Relaxed structures: RbKH2I4

The Rb and K atoms of RbKH2I4 were arranged in different patterns on the sites that they share. All patterns used one cell of 24 atoms with 6 of these sites, and the atoms and the lattice relaxed.

RbKH2I4 (I422), I422 order with 100% unlike pairs, relaxed in HSE06 (VASP):
{"group": "I422", "cell": {"a": 8.156, "c": 9.119}, "sites": [["H", "4d", 0, 0.5, 0.25], ["I", "8j", 0.1652, 0.3348, 0.75], ["K", "2a", 0, 0, 0], ["Rb", "2b", 0, 0, 0.5]]}

RbKH2I4 (I422), I422 order with 100% unlike pairs, relaxed in PBEsol (VASP):
{"group": "I422", "cell": {"a": 7.968, "c": 8.877}, "sites": [["H", "4d", 0, 0.5, 0.25], ["I", "8j", 0.1698, 0.3302, 0.75], ["K", "2a", 0, 0, 0], ["Rb", "2b", 0, 0, 0.5]]}

RbKH2I4 (I422), I422 order with 100% unlike pairs, relaxed in r2SCAN (VASP):
{"group": "I422", "cell": {"a": 8.124, "c": 8.882}, "sites": [["H", "4d", 0, 0.5, 0.25], ["I", "8j", 0.1664, 0.3336, 0.75], ["K", "2a", 0, 0, 0], ["Rb", "2b", 0, 0, 0.5]]}

RbKH2I4 (I4), relaxed in PBEsol (VASP):
{"group": "I4", "cell": {"a": 7.962, "c": 26.607}, "sites": [["H", "4b", 0, 0.5, 0.0022], ["H", "4b", 0, 0.5, 0.1622], ["H", "4b", 0, 0.5, 0.3356], ["I", "8c", 0.1672, 0.3274, 0.3356], ["I", "8c", 0.1674, 0.6725, 0.5022], ["I", "8c", 0.1699, 0.33, 0.6622], ["K", "2a", 0, 0, 0.082], ["K", "2a", 0, 0, 0.4186], ["K", "2a", 0, 0, 0.5827], ["Rb", "2a", 0, 0, 0.2486], ["Rb", "2a", 0, 0, 0.7495], ["Rb", "2a", 0, 0, 0.9186]]}

RbKH2I4 (I4), relaxed in r2SCAN (VASP):
{"group": "I4", "cell": {"a": 8.116, "c": 26.634}, "sites": [["H", "4b", 0, 0.5, 0.0022], ["H", "4b", 0, 0.5, 0.1621], ["H", "4b", 0, 0.5, 0.3357], ["I", "8c", 0.1638, 0.3307, 0.3357], ["I", "8c", 0.164, 0.6692, 0.5022], ["I", "8c", 0.1665, 0.3333, 0.6621], ["K", "2a", 0, 0, 0.0821], ["K", "2a", 0, 0, 0.4186], ["K", "2a", 0, 0, 0.5827], ["Rb", "2a", 0, 0, 0.2486], ["Rb", "2a", 0, 0, 0.7495], ["Rb", "2a", 0, 0, 0.9186]]}

RbKH2I4 (I422), I422 order with 33% unlike pairs, relaxed in HSE06 (VASP):
{"group": "I422", "cell": {"a": 8.156, "c": 27.308}, "sites": [["H", "4d", 0, 0.5, 0.25], ["H", "8f", 0, 0.5, 0.0833], ["I", "8j", 0.1652, 0.3348, 0.25], ["I", "16k", 0.16, 0.3297, 0.5833], ["K", "2b", 0, 0, 0.5], ["K", "4e", 0, 0, 0.3329], ["Rb", "2a", 0, 0, 0], ["Rb", "4e", 0, 0, 0.166]]}

RbKH2I4 (I422), I422 order with 33% unlike pairs, relaxed in PBEsol (VASP):
{"group": "I422", "cell": {"a": 7.968, "c": 26.573}, "sites": [["H", "4d", 0, 0.5, 0.25], ["H", "8f", 0, 0.5, 0.0833], ["I", "8j", 0.1698, 0.3302, 0.25], ["I", "16k", 0.1645, 0.325, 0.5833], ["K", "2b", 0, 0, 0.5], ["K", "4e", 0, 0, 0.3327], ["Rb", "2a", 0, 0, 0], ["Rb", "4e", 0, 0, 0.1658]]}

RbKH2I4 (I422), I422 order with 33% unlike pairs, relaxed in r2SCAN (VASP):
{"group": "I422", "cell": {"a": 8.124, "c": 26.578}, "sites": [["H", "4d", 0, 0.5, 0.25], ["H", "8f", 0, 0.5, 0.0833], ["I", "8j", 0.1665, 0.3335, 0.25], ["I", "16k", 0.1611, 0.3283, 0.5833], ["K", "2b", 0, 0, 0.5], ["K", "4e", 0, 0, 0.3327], ["Rb", "2a", 0, 0, 0], ["Rb", "4e", 0, 0, 0.1657]]}
